Relaxed surfaces of Zr8C4O3 (C2/m)

Miller indices refer to the conventional cell with roughly a = 9.3 Å, b = 9.4 Å, c = 6.6 Å, beta = 134.8°. A slab's termination, or an adsorbate's site, needn't be the most stable one. Unless it was free, the lattice is the bulk crystal's, which may come from another functional.

A (010) slab with Zr4O4 beyond the crystal's formula (C16O16Zr36), relaxed in r2SCAN:
68
Lattice="6.5911 0 0 0.052 13.1177 0 0 0 24.5033" pbc="T T F"
C 4.958 1.689 7.545
O 1.635 1.714 7.573
C 1.659 4.895 7.577
O 4.981 4.875 7.602
O 5.025 11.861 7.635
Zr 3.367 0.13 7.698
Zr 6.52 0.143 7.678
Zr 0.095 6.437 7.716
Zr 3.249 6.454 7.737
O 1.641 7.839 7.679
Zr 0.016 3.293 7.828
Zr 3.308 3.29 7.76
Zr 5.017 11.536 9.741
Zr 1.655 8.135 9.786
Zr 1.656 1.56 9.927
C 0.044 6.575 9.923
C 3.322 6.617 9.9
O 6.613 9.838 9.941
C 3.35 13.061 9.871
C 6.626 13.108 9.884
Zr 4.938 1.63 9.976
O 0.023 3.28 10.024
Zr 1.677 4.946 10.013
Zr 4.968 5.009 9.961
Zr 5.036 8.181 10.008
Zr 1.635 11.489 9.964
Zr 3.344 13.114 12.127
Zr 0.05 6.572 12.21
Zr 3.323 6.563 12.16
C 1.686 11.482 12.163
O 4.978 11.467 12.198
Zr 6.613 13.098 12.151
O 1.654 1.64 12.252
C 4.95 1.64 12.252
C 1.674 4.915 12.34
O 4.974 4.93 12.306
O 1.68 8.199 12.252
C 4.976 8.199 12.252
Zr 3.311 9.825 12.293
Zr 6.628 9.834 12.343
Zr 0.016 3.283 12.376
Zr 3.339 3.299 12.352
O 3.285 0 14.479
Zr 4.962 1.65 14.528
Zr 1.726 4.908 14.54
Zr 4.916 8.216 14.495
Zr 4.984 11.388 14.543
Zr 1.683 11.451 14.49
Zr 1.653 1.719 14.576
C 3.326 3.289 14.619
C 6.602 3.336 14.632
O 3.338 6.559 14.562
C 0.039 9.781 14.603
C 3.317 9.822 14.58
Zr 1.706 8.262 14.717
Zr 4.935 4.861 14.763
Zr 0.053 13.107 16.744
Zr 3.345 13.104 16.675
Zr 3.38 3.137 16.825
Zr 6.533 3.15 16.806
O 1.72 8.558 16.825
Zr 0.111 9.943 16.767
Zr 3.265 9.96 16.787
O 1.673 1.565 16.93
O 4.927 4.536 16.869
C 1.701 11.502 16.927
O 4.971 11.522 16.901
C 4.942 1.591 16.958

A (010) slab with Zr4O2 beyond the crystal's formula (C16O14Zr36), relaxed in r2SCAN:
66
Lattice="6.5911 0 0 0.052 13.1177 0 0 0 24.5033" pbc="T T F"
O 1.663 1.678 7.609
C 4.948 1.662 7.577
C 1.665 4.884 7.563
O 4.953 4.865 7.597
Zr 3.38 0.112 7.721
Zr 6.528 0.147 7.716
Zr 0.092 6.401 7.698
Zr 3.232 6.436 7.707
O 1.63 7.823 7.66
O 5.038 11.842 7.67
Zr 3.312 3.273 7.798
Zr 6.596 3.273 7.829
Zr 1.635 8.145 9.774
Zr 5.033 11.536 9.776
C 0.028 6.598 9.901
C 3.311 6.619 9.878
O 0.052 9.84 9.942
C 3.364 13.054 9.89
C 6.639 13.072 9.916
Zr 1.66 1.523 9.98
Zr 4.949 1.593 10.001
Zr 1.671 4.95 9.978
Zr 4.953 5.03 9.966
Zr 5.021 8.195 9.985
Zr 1.648 11.49 10.009
Zr 0.049 6.566 12.187
Zr 3.303 6.576 12.163
O 1.667 8.231 12.184
C 4.983 8.202 12.175
Zr 3.357 13.108 12.168
Zr 6.624 13.109 12.195
O 1.668 1.607 12.319
C 4.943 1.636 12.328
Zr 0.032 3.262 12.34
Zr 3.285 3.272 12.317
C 1.667 4.919 12.252
O 4.963 4.919 12.252
Zr 3.353 9.847 12.308
Zr 6.621 9.848 12.335
C 1.693 11.478 12.252
O 4.989 11.478 12.252
Zr 4.905 1.643 14.518
Zr 4.973 4.809 14.537
Zr 1.664 4.888 14.525
Zr 4.976 8.245 14.502
Zr 1.674 8.316 14.524
Zr 1.739 11.466 14.495
C 0.023 3.22 14.626
C 3.307 3.24 14.602
C 3.339 9.884 14.587
C 6.614 9.901 14.613
O 3.334 13.116 14.562
Zr 1.7 1.694 14.729
Zr 4.945 11.42 14.727
Zr 3.329 6.565 16.674
Zr 6.614 6.566 16.705
O 1.705 2.015 16.844
Zr 0.103 3.402 16.796
Zr 3.243 3.437 16.805
Zr 3.397 9.691 16.788
Zr 6.546 9.726 16.782
O 4.94 11.114 16.833
C 1.67 4.954 16.94
O 4.973 4.974 16.906
O 1.672 8.16 16.894
C 4.977 8.176 16.926

A (010) slab with C2Zr12O7 beyond the crystal's formula (C14O16Zr36), relaxed in r2SCAN:
66
Lattice="6.5911 0 0 0.052 13.1177 0 0 0 24.5033" pbc="T T F"
C 4.928 1.711 7.537
O 1.611 1.774 7.573
O 4.956 4.853 7.586
O 5.008 11.868 7.625
Zr 3.341 0.131 7.69
Zr 6.502 0.149 7.675
Zr 3.335 3.273 7.739
O 1.661 7.689 7.652
Zr 6.515 3.266 7.814
Zr 0.044 6.414 7.762
Zr 3.356 6.452 7.787
Zr 5 11.546 9.728
Zr 1.66 8.106 9.794
Zr 1.64 1.571 9.916
C 3.324 6.608 9.931
O 6.599 9.834 9.922
Zr 1.62 11.485 9.948
C 3.338 13.07 9.857
C 6.612 13.105 9.877
Zr 4.928 1.642 9.969
O 0.02 3.268 10.049
Zr 1.678 4.919 10.038
Zr 4.977 4.991 9.959
C 0.045 6.567 9.963
Zr 5.043 8.175 9.986
Zr 3.281 -0.001 12.118
Zr 6.61 13.102 12.14
Zr 0.054 6.571 12.217
Zr 3.327 6.564 12.173
C 1.685 11.475 12.156
O 4.969 11.462 12.194
O 1.654 1.64 12.252
C 4.95 1.64 12.252
C 1.675 4.922 12.347
O 4.983 4.935 12.31
O 1.68 8.199 12.252
C 4.976 8.199 12.252
Zr 3.306 9.826 12.286
Zr 6.625 9.833 12.33
Zr 0.027 3.28 12.386
Zr 3.342 3.295 12.363
O 3.289 0.011 14.454
Zr 4.972 1.637 14.535
Zr 4.908 8.222 14.517
C 3.315 9.83 14.54
Zr 4.975 11.406 14.544
Zr 1.682 11.478 14.465
Zr 1.668 1.708 14.588
C 0.023 3.327 14.646
C 3.339 3.292 14.626
Zr 1.74 4.912 14.555
O 3.353 6.563 14.582
C 6.627 9.789 14.572
Zr 1.7 8.291 14.709
Zr 4.952 4.851 14.775
Zr 3.385 0.013 16.689
Zr 6.596 9.945 16.716
Zr 3.316 9.983 16.742
Zr 6.565 0.006 16.764
Zr 3.397 3.131 16.828
Zr 6.558 3.149 16.813
O 1.697 1.505 16.93
O 4.943 4.529 16.878
O 1.7 8.708 16.852
O 4.995 11.544 16.918
C 4.972 1.569 16.966

A (010) slab with Zr4O2 beyond the crystal's formula (C8O8Zr20), relaxed in r2SCAN:
36
Lattice="6.5589 0 0 -0.0261 6.591 0 0 0 24.5033" pbc="T T F"
C 4.913 4.949 7.491
O 4.962 1.627 7.561
O 1.623 4.963 7.556
Zr 3.326 3.352 7.708
Zr 6.497 3.355 7.704
Zr 6.486 6.537 7.691
Zr 3.319 6.516 7.756
Zr 4.984 1.638 9.883
C -0.007 3.29 9.921
Zr 4.911 4.93 9.944
Zr 1.564 4.954 9.89
C 6.531 6.586 9.92
Zr 1.63 1.651 9.955
O 3.255 6.584 10.005
Zr -0.012 3.295 12.145
Zr 6.555 0.001 12.154
C 1.633 1.648 12.252
O 4.913 1.648 12.252
Zr 3.27 3.294 12.349
O 1.62 4.943 12.252
C 4.9 4.943 12.252
Zr 3.279 0 12.358
Zr 1.636 1.645 14.548
O 6.544 3.303 14.499
C 3.274 0.005 14.583
Zr 4.842 1.658 14.621
C 3.268 3.301 14.583
Zr 1.677 4.932 14.614
Zr 4.888 4.957 14.559
Zr 6.48 3.371 16.748
Zr 3.313 3.35 16.812
Zr 3.302 6.531 16.799
Zr 6.473 6.534 16.796
O 4.864 1.668 16.942
O 1.617 4.923 16.947
C 4.886 4.938 17.012

A (010) slab with C2Zr8O4 beyond the crystal's formula (C18O16Zr40), relaxed in r2SCAN:
74
Lattice="6.5911 0 0 0.052 13.1177 0 0 0 24.5033" pbc="T T F"
C 4.968 1.617 7.501
C 1.652 4.894 7.451
C 4.976 8.229 7.456
O 5.011 11.484 7.538
O 1.642 1.59 7.555
O 4.987 4.933 7.608
O 1.647 8.18 7.59
Zr 6.534 0.05 7.685
Zr 3.369 0.059 7.706
Zr 3.295 3.297 7.711
Zr 0.029 6.538 7.699
Zr 3.307 6.541 7.715
Zr 3.397 9.768 7.696
Zr 6.537 9.769 7.748
Zr 0.041 3.278 7.766
C 3.3 0.002 9.918
C 6.585 0.007 9.913
Zr 1.648 1.567 9.887
Zr 4.948 1.624 9.945
Zr 1.675 4.926 9.946
Zr 4.962 4.981 9.912
C 0.028 6.548 9.917
C 3.315 6.551 9.926
Zr 1.669 8.137 9.893
Zr 4.958 8.188 9.931
Zr 1.699 11.486 9.945
Zr 5.007 11.533 9.879
O 6.595 3.283 9.982
O 0.039 9.831 9.992
Zr 0.003 -0.001 12.149
Zr 3.349 13.115 12.145
Zr 3.32 6.561 12.158
Zr 6.614 6.564 12.156
C 1.696 11.478 12.231
O 4.993 11.475 12.23
O 1.654 1.64 12.252
C 4.95 1.64 12.252
C 1.665 4.919 12.272
O 4.958 4.922 12.273
O 1.68 8.199 12.252
C 4.976 8.199 12.252
Zr 0.041 9.836 12.346
Zr 3.337 9.833 12.348
Zr 3.305 3.28 12.354
Zr 6.602 3.282 12.358
O 3.322 6.566 14.512
O 3.357 13.114 14.521
Zr 1.661 1.712 14.617
Zr 4.952 1.656 14.558
C 3.315 3.273 14.59
C 6.6 3.278 14.585
Zr 1.662 4.911 14.559
Zr 4.945 4.864 14.624
Zr 4.993 8.209 14.573
Zr 1.691 8.26 14.611
C 0.046 9.846 14.577
C 3.333 9.849 14.586
Zr 4.99 11.416 14.591
Zr 1.685 11.471 14.557
Zr 3.267 0.001 16.737
Zr 3.366 3.23 16.819
Zr 6.531 3.22 16.798
Zr 3.414 6.628 16.755
Zr 6.554 6.629 16.807
Zr 0.053 9.856 16.789
Zr 3.331 9.859 16.805
Zr 0.066 13.101 16.792
O 1.667 1.689 16.948
O 1.714 8.217 16.913
O 4.965 11.464 16.896
C 4.932 1.662 17.002
O 4.94 4.913 16.966
C 4.976 8.168 17.047
C 1.708 11.503 17.052

A (010) slab with C2Zr8O2 beyond the crystal's formula (C18O14Zr40), relaxed in r2SCAN:
72
Lattice="9.28 0 0 0.0456 9.3168 0 0 0 24.5033" pbc="T T F"
C 6.988 4.655 7.418
C 6.961 0.003 7.48
C 2.334 4.661 7.481
O 0.039 2.302 7.557
O 4.638 2.335 7.572
O 0.062 7.02 7.583
O 4.645 6.966 7.635
Zr 4.768 0.041 7.714
Zr 9.164 0.029 7.687
Zr 2.332 2.428 7.71
Zr 6.981 2.355 7.713
Zr 4.718 4.629 7.698
Zr 9.257 4.605 7.706
Zr 2.317 6.827 7.725
Zr 7.011 6.957 7.698
Zr 0.075 2.263 9.919
C 2.335 2.329 9.91
Zr 4.593 2.38 9.92
Zr 2.362 4.653 9.94
C 4.663 4.661 9.925
Zr 6.979 4.686 9.934
Zr 4.71 6.918 9.91
O 2.375 7.002 9.947
C 7 6.974 9.913
Zr 9.3 7.05 9.909
C 0.052 9.304 9.905
Zr 7.006 9.27 9.924
Zr 2.311 0.004 9.969
Zr 9.25 0.004 12.152
Zr 2.332 2.339 12.154
Zr 4.689 4.662 12.169
O 0.052 6.985 12.235
O 4.654 6.995 12.234
Zr 7 6.982 12.162
C 2.32 0 12.252
C 6.96 0 12.252
O 0.032 2.322 12.269
O 4.634 2.331 12.268
Zr 6.966 2.335 12.342
C 2.343 4.658 12.252
C 6.983 4.658 12.252
Zr 9.277 4.655 12.334
Zr 2.354 6.978 12.349
Zr 4.716 9.313 12.351
Zr 2.375 9.313 14.534
C 4.634 0.013 14.598
Zr 6.96 0.047 14.579
O 2.311 2.315 14.556
Zr 4.666 2.267 14.595
C 6.966 2.343 14.59
Zr 9.256 2.399 14.593
Zr 6.987 4.631 14.569
C 0.022 4.656 14.578
Zr 2.324 4.664 14.564
Zr 0.093 6.937 14.584
C 2.35 6.987 14.593
Zr 4.611 7.053 14.585
Zr 6.955 2.36 16.805
Zr 2.369 2.49 16.779
Zr 4.709 4.711 16.797
Zr 9.248 4.687 16.806
Zr 2.354 6.889 16.793
Zr 6.985 6.962 16.79
Zr 4.802 9.288 16.816
Zr 9.198 9.276 16.789
O 4.624 2.297 16.92
O 0.04 2.351 16.868
O 0.048 6.982 16.931
O 4.647 7.015 16.947
C 2.352 4.656 17.022
C 7.005 9.314 17.024
C 6.977 4.661 17.086

A (010) slab with Zr4 beyond the crystal's formula (C12O9Zr28), relaxed in r2SCAN:
49
Lattice="6.5589 0 0 -0.0261 6.591 0 0 0 29.1676" pbc="T T F"
C 4.922 4.938 7.506
O 4.965 1.64 7.565
O 1.63 4.945 7.573
Zr 6.503 3.35 7.708
Zr 3.338 3.35 7.745
Zr 3.33 6.521 7.742
Zr 6.493 6.538 7.712
Zr 5.005 1.645 9.908
Zr 1.619 1.656 9.922
C -0.008 3.301 9.921
Zr 1.551 4.943 9.918
Zr 4.927 4.937 9.943
C -0.017 6.585 9.926
Zr 0.006 0.005 12.154
C 1.646 1.651 12.22
Zr -0.008 3.293 12.171
O 4.924 1.66 12.274
Zr 3.274 3.299 12.32
O 1.618 4.933 12.268
C 4.901 4.943 12.256
Zr 3.263 6.59 12.352
C 3.279 0 14.584
Zr 1.657 1.668 14.576
Zr 4.832 1.665 14.591
O -0.013 3.296 14.584
C 3.266 3.296 14.584
Zr 1.701 4.926 14.577
Zr 4.876 4.923 14.592
Zr 3.27 0.001 16.815
Zr 3.259 3.292 16.848
C 1.632 1.648 16.911
O 4.915 1.658 16.899
O 1.609 4.931 16.894
C 4.887 4.94 16.948
Zr 6.541 3.298 16.996
Zr 6.527 6.586 17.014
C 6.55 0.006 19.242
Zr 4.982 1.648 19.25
Zr 1.605 1.654 19.225
C 6.54 3.29 19.246
Zr 4.914 4.935 19.246
Zr 1.528 4.946 19.259
Zr 3.203 0.07 21.425
Zr 3.195 3.241 21.422
Zr 0.04 0.054 21.456
Zr 0.03 3.241 21.459
O 4.903 1.646 21.594
O 1.568 4.951 21.602
C 1.611 1.653 21.661
